Relaxed structures from a DFT study of these cases:
- the reaction Si(CH3COO)* + CH3COOH(g) → Si(CH3COO)2* + H* (on O) at a top Si atom (originally bonded to 4 O) on amorphous SiO2 with 1.4 free OH per nm²
- a top Si atom (originally bonded to 4 O) carrying 1 CH3COO (the surface has 1 H on its O atoms) on amorphous SiO2 with 1.4 free OH per nm²
- a top Si atom (originally bonded to 4 O) carrying 2 CH3COO (the surface has 2 H on its O atoms) on amorphous SiO2 with 1.4 free OH per nm²

They can include metastable forms and reference structures, such as a clean host or a free molecule. Learned potentials proposed many of the starting structures, and made any amorphous part.

A slab (C4H16O62Si29), relaxed in r2SCAN+rVV10 with the first 34 atoms held:
111
Lattice="12.0481 0 0 -0.1842 12.0409 0 0 0 30" pbc="T T F"
H 6.495 8.504 6
H 1.397 2.37 6.221
H 5.891 4.253 6.189
H 11.44 11.547 6.235
O 0.269 11.591 6.618
O 0.771 2.226 6.933
O 8.161 3.645 7.092
H 10.633 4.226 7.212
Si 6.606 3.958 7.436
Si 6.571 8.685 7.449
Si 0.771 0.764 7.654
O 7.192 10.182 7.744
H 2.94 4.14 7.884
Si 9.444 3.98 8.027
O 5.941 2.668 8.148
O 7.549 7.546 8.092
O 5.076 8.57 8.086
O 2.237 0.405 8.21
O 6.488 5.182 8.481
O 9.145 0.083 8.704
O 11.695 0.874 8.784
O 9.067 5.368 8.81
O 3.884 10.753 8.875
O 9.703 2.679 8.951
Si 7.654 6.183 8.968
Si 7.948 10.878 9.001
Si 3.326 0.06 9.346
Si 10.2 1.178 9.301
Si 4.285 9.267 9.312
O 8.806 9.659 9.647
O 2.968 8.441 9.835
O 6.863 11.426 10.101
O 5.329 9.28 10.562
O 2.308 11.819 10.685
Si 3.052 4.322 9.352
Si 5.36 2.493 9.625
O 3.048 5.905 9.591
O 4.462 1.159 9.658
O 4.413 3.734 10.006
O 1.836 3.641 10.173
O 6.683 2.535 10.532
O 7.255 6.402 10.52
Si 2.834 7.073 10.657
O 10.466 1.152 10.894
Si 9.122 9.394 11.257
O 1.382 6.919 11.366
O 11.695 3.45 11.454
O 9.075 3.215 11.747
Si 1.25 3.413 11.661
O 4.054 7.151 11.73
O 8.93 7.853 11.719
O 10.588 9.916 11.691
Si 7.143 11.532 11.707
Si 7.682 2.381 11.762
O 8.172 0.847 11.878
Si 10.513 2.445 11.875
Si 7.592 6.955 11.999
Si 5.006 8.462 11.956
Si 1.971 0.322 12.12
O 8.037 10.258 12.108
O 1.779 1.954 12.188
O 0.4 11.62 12.464
O 6.402 7.927 12.553
O 1.595 4.68 12.672
Si 1.007 6.226 12.787
O 5.955 11.675 12.803
O 4.216 9.487 12.894
Si 11.303 10.608 12.979
O 6.839 2.713 13.071
O 7.672 5.727 13.059
O 11.451 6.133 13.121
O 2.902 11.877 13.186
O 10.889 1.971 13.369
O 10.209 11.465 13.838
O 1.566 7.258 13.922
O -0.093 9.4 13.865
Si 3.518 10.551 13.888
Si 10.237 0.937 14.447
O 8.906 8.322 14.518
H 7.675 10.179 14.48
Si 6.015 11.724 14.465
Si 7.324 2.317 14.569
O 9.523 5.02 14.642
Si 7.904 5.225 14.606
Si 10.851 5.875 14.602
Si 1.167 8.688 14.637
O 2.37 9.742 14.644
O 8.744 1.547 14.651
O 4.619 11.07 14.946
H 1.669 3.079 15.014
O 7.296 10.9 15.001
O 6.259 1.2 15.071
O 7.349 3.807 15.205
H 7.281 7.216 15.326
O 0.037 5.138 15.407
C 9.728 8.275 15.407
O 10.635 7.268 15.483
O 7.306 6.308 15.642
O 11.036 0.902 15.841
C 1.448 3.36 16.046
C 0.088 3.966 16.092
O 0.914 8.451 16.215
H 2.193 4.101 16.336
H 11.031 1.722 16.364
H 9.074 10.006 16.442
H 0.265 7.787 16.453
C 9.851 9.253 16.52
H 10.835 9.723 16.488
O 11.167 3.51 16.646
H 1.498 2.484 16.686
H 9.78 8.722 17.471

A slab (C4H16O62Si29), relaxed in r2SCAN+rVV10 with the first 34 atoms held:
111
Lattice="12.0481 0 0 -0.1842 12.0409 0 0 0 30" pbc="T T F"
H 6.495 8.504 6
H 1.397 2.37 6.221
H 5.891 4.253 6.189
H 11.44 11.547 6.235
O 0.269 11.591 6.618
O 0.771 2.226 6.933
O 8.161 3.645 7.092
H 10.633 4.226 7.212
Si 6.606 3.958 7.436
Si 6.571 8.685 7.449
Si 0.771 0.764 7.654
O 7.192 10.182 7.744
H 2.94 4.14 7.884
Si 9.444 3.98 8.027
O 5.941 2.668 8.148
O 7.549 7.546 8.092
O 5.076 8.57 8.086
O 2.237 0.405 8.21
O 6.488 5.182 8.481
O 9.145 0.083 8.704
O 11.695 0.874 8.784
O 9.067 5.368 8.81
O 3.884 10.753 8.875
O 9.703 2.679 8.951
Si 7.654 6.183 8.968
Si 7.948 10.878 9.001
Si 3.326 0.06 9.346
Si 10.2 1.178 9.301
Si 4.285 9.267 9.312
O 8.806 9.659 9.647
O 2.968 8.441 9.835
O 6.863 11.426 10.101
O 5.329 9.28 10.562
O 2.308 11.819 10.685
Si 3.051 4.32 9.352
Si 5.359 2.494 9.625
O 3.041 5.904 9.591
O 4.46 1.16 9.659
O 4.413 3.736 10.005
O 1.836 3.634 10.17
O 6.683 2.534 10.531
O 7.256 6.405 10.52
Si 2.834 7.072 10.657
O 10.463 1.152 10.895
Si 9.121 9.392 11.257
O 1.385 6.926 11.37
O 11.696 3.446 11.452
O 9.073 3.215 11.745
Si 1.251 3.412 11.66
O 4.057 7.146 11.727
O 8.932 7.852 11.723
O 10.587 9.918 11.689
Si 7.142 11.529 11.708
Si 7.68 2.381 11.762
O 8.167 0.846 11.883
Si 10.511 2.447 11.874
Si 7.592 6.955 12.001
Si 5.007 8.458 11.952
Si 1.968 0.323 12.118
O 8.038 10.257 12.107
O 1.783 1.955 12.19
O 0.392 11.629 12.456
O 6.402 7.928 12.552
O 1.6 4.681 12.666
Si 0.997 6.222 12.783
O 5.957 11.666 12.809
O 4.206 9.479 12.889
Si 11.295 10.618 12.974
O 6.833 2.714 13.068
O 7.668 5.726 13.058
O 11.443 6.117 13.093
O 2.889 11.867 13.19
O 10.882 1.975 13.369
O 10.206 11.471 13.839
O 1.537 7.257 13.93
O -0.094 9.416 13.863
Si 3.517 10.544 13.885
Si 10.228 0.943 14.447
O 8.846 8.385 14.546
Si 6.016 11.719 14.471
Si 7.314 2.318 14.568
O 9.522 5.007 14.628
Si 7.905 5.221 14.605
Si 10.841 5.882 14.581
Si 1.148 8.688 14.633
H 7.678 10.153 14.57
O 8.734 1.548 14.652
O 2.377 9.727 14.658
O 4.617 11.061 14.946
H 1.656 3.06 15.011
O 7.295 10.914 15.031
O 6.249 1.2 15.069
O 7.338 3.808 15.206
H 7.339 7.221 15.329
O 0.028 5.133 15.375
O 10.605 7.29 15.398
C 9.708 8.288 15.399
O 7.313 6.31 15.638
O 11.03 0.91 15.841
C 1.437 3.365 16.037
C 0.077 3.977 16.073
O 0.827 8.416 16.202
H 2.188 4.105 16.31
H 10.65 9.959 16.263
H 11.028 1.739 16.355
C 9.876 9.238 16.532
O 11.158 3.521 16.634
H 1.485 2.503 16.695
H 8.948 9.78 16.697
H 1.411 8.891 16.797
H 10.212 8.716 17.425

A slab (C4H16O62Si29), relaxed in r2SCAN+rVV10 with the first 34 atoms held:
111
Lattice="12.0481 0 0 -0.1842 12.0409 0 0 0 30" pbc="T T F"
H 6.495 8.504 6
H 1.397 2.37 6.221
H 5.891 4.253 6.189
H 11.44 11.547 6.235
O 0.269 11.591 6.618
O 0.771 2.226 6.933
O 8.161 3.645 7.092
H 10.633 4.226 7.212
Si 6.606 3.958 7.436
Si 6.571 8.685 7.449
Si 0.771 0.764 7.654
O 7.192 10.182 7.744
H 2.94 4.14 7.884
Si 9.444 3.98 8.027
O 5.941 2.668 8.148
O 7.549 7.546 8.092
O 5.076 8.57 8.086
O 2.237 0.405 8.21
O 6.488 5.182 8.481
O 9.145 0.083 8.704
O 11.695 0.874 8.784
O 9.067 5.368 8.81
O 3.884 10.753 8.875
O 9.703 2.679 8.951
Si 7.654 6.183 8.968
Si 7.948 10.878 9.001
Si 3.326 0.06 9.346
Si 10.2 1.178 9.301
Si 4.285 9.267 9.312
O 8.806 9.659 9.647
O 2.968 8.441 9.835
O 6.863 11.426 10.101
O 5.329 9.28 10.562
O 2.308 11.819 10.685
Si 3.043 4.319 9.354
Si 5.355 2.497 9.623
O 3.011 5.9 9.61
O 4.458 1.163 9.657
O 4.413 3.743 10.002
O 1.836 3.614 10.167
O 6.678 2.53 10.53
O 7.26 6.402 10.521
Si 2.827 7.079 10.669
O 10.46 1.152 10.894
Si 9.12 9.399 11.261
O 11.695 3.45 11.446
O 1.383 6.956 11.401
O 9.068 3.22 11.732
Si 1.251 3.405 11.66
O 4.059 7.147 11.728
O 8.934 7.856 11.72
O 10.577 9.936 11.708
Si 7.137 11.532 11.708
Si 7.678 2.382 11.757
O 8.166 0.848 11.89
Si 10.507 2.454 11.862
Si 7.598 6.956 11.999
Si 5.011 8.458 11.953
Si 1.972 0.318 12.123
O 8.03 10.259 12.11
O 1.772 1.947 12.19
O 0.405 11.611 12.477
O 6.407 7.925 12.552
O 1.608 4.682 12.652
Si 0.99 6.213 12.791
O 5.947 11.674 12.802
O 4.225 9.484 12.889
Si 11.302 10.61 13.001
O 6.834 2.722 13.065
O 7.675 5.726 13.058
O 11.432 6.074 13.093
O 2.911 11.877 13.181
O 10.864 1.98 13.357
O -0.118 9.391 13.883
Si 3.508 10.539 13.877
O 10.232 11.487 13.879
O 1.504 7.206 13.986
Si 10.217 0.966 14.442
O 8.909 8.305 14.541
H 7.663 10.169 14.526
Si 5.999 11.717 14.464
Si 7.295 2.322 14.566
Si 7.889 5.222 14.606
Si 10.847 5.825 14.584
O 2.345 9.722 14.59
O 8.725 1.565 14.678
O 9.503 4.983 14.658
Si 1.135 8.673 14.667
O 4.608 11.053 14.944
O 7.292 10.92 15.011
O 6.235 1.199 15.061
O 7.311 3.81 15.21
O -0.064 4.897 15.329
H 7.316 7.22 15.342
O 10.645 7.213 15.45
C 9.739 8.214 15.424
O 7.293 6.306 15.642
H 2.389 3.851 15.701
O 11.015 1.011 15.853
O 0.879 8.499 16.238
H 1.082 2.864 16.322
C 0.757 4.977 16.398
H 10.71 1.655 16.494
C 1.643 3.782 16.499
H 9.115 9.923 16.512
H 0.689 7.619 16.606
C 9.857 9.134 16.583
H 10.868 9.54 16.622
O 0.77 5.924 17.146
H 2.146 3.766 17.46
H 9.719 8.557 17.501

A slab (C4H16O62Si29), relaxed in r2SCAN+rVV10 with the first 34 atoms held:
111
Lattice="12.0481 0 0 -0.1842 12.0409 0 0 0 30" pbc="T T F"
H 6.495 8.504 6
H 1.397 2.37 6.221
H 5.891 4.253 6.189
H 11.44 11.547 6.235
O 0.269 11.591 6.618
O 0.771 2.226 6.933
O 8.161 3.645 7.092
H 10.633 4.226 7.212
Si 6.606 3.958 7.436
Si 6.571 8.685 7.449
Si 0.771 0.764 7.654
O 7.192 10.182 7.744
H 2.94 4.14 7.884
Si 9.444 3.98 8.027
O 5.941 2.668 8.148
O 7.549 7.546 8.092
O 5.076 8.57 8.086
O 2.237 0.405 8.21
O 6.488 5.182 8.481
O 9.145 0.083 8.704
O 11.695 0.874 8.784
O 9.067 5.368 8.81
O 3.884 10.753 8.875
O 9.703 2.679 8.951
Si 7.654 6.183 8.968
Si 7.948 10.878 9.001
Si 3.326 0.06 9.346
Si 10.2 1.178 9.301
Si 4.285 9.267 9.312
O 8.806 9.659 9.647
O 2.968 8.441 9.835
O 6.863 11.426 10.101
O 5.329 9.28 10.562
O 2.308 11.819 10.685
Si 3.061 4.32 9.346
Si 5.361 2.492 9.626
O 3.069 5.906 9.568
O 4.464 1.158 9.658
O 4.42 3.736 10.007
O 1.845 3.633 10.156
O 6.684 2.534 10.533
O 7.289 6.413 10.529
Si 2.836 7.063 10.64
O 10.453 1.152 10.893
O 1.379 6.888 11.329
Si 9.104 9.415 11.268
O 11.728 3.431 11.451
O 9.089 3.231 11.713
Si 1.285 3.399 11.655
O 4.046 7.145 11.723
O 10.565 9.947 11.688
Si 7.119 11.558 11.701
Si 7.695 2.403 11.756
O 8.916 7.891 11.801
O 8.159 0.861 11.896
Si 10.523 2.453 11.864
Si 7.582 6.965 12.018
Si 4.988 8.462 11.957
Si 1.956 0.32 12.114
O 8.016 10.284 12.122
O 1.83 1.952 12.181
O 0.335 11.7 12.403
O 6.383 7.926 12.55
O 1.665 4.663 12.651
Si 1.034 6.186 12.753
O 5.907 11.707 12.768
O 4.189 9.476 12.901
Si 11.293 10.655 12.96
O 6.872 2.77 13.069
O 7.692 5.753 13.091
O 11.495 6.003 13.082
O 2.816 11.804 13.212
O 10.862 1.985 13.362
O -0.03 9.472 13.803
O 10.191 11.481 13.847
O 1.563 7.249 13.873
Si 3.479 10.508 13.923
H 7.786 10.476 14.26
Si 5.965 11.754 14.43
Si 10.23 0.964 14.453
Si 10.815 5.873 14.54
Si 7.315 2.332 14.569
O 9.573 4.877 14.588
Si 7.972 5.196 14.604
Si 1.133 8.662 14.605
O 8.723 1.546 14.672
O 2.388 9.66 14.731
O 7.248 10.908 14.934
O 4.59 11.086 14.941
O 6.213 1.233 15.033
O 10.302 7.39 14.956
O 7.332 3.819 15.231
O -0.029 5.42 15.581
O 7.509 6.404 15.577
O 11.047 0.937 15.833
H 10.108 9.766 15.859
O 0.687 8.319 16.123
H 8.481 9.131 16.095
H 11.12 1.781 16.302
H 0.592 7.383 16.322
C 9.987 7.675 16.254
C 9.514 9.067 16.445
H 7.505 6.219 16.52
O 11.278 3.576 16.635
C -0.063 4.547 16.629
O 10.082 6.831 17.115
H 1.838 5.245 17.298
H 9.545 9.326 17.5
C 0.874 4.952 17.714
H 0.446 5.824 18.218
H 0.992 4.146 18.432
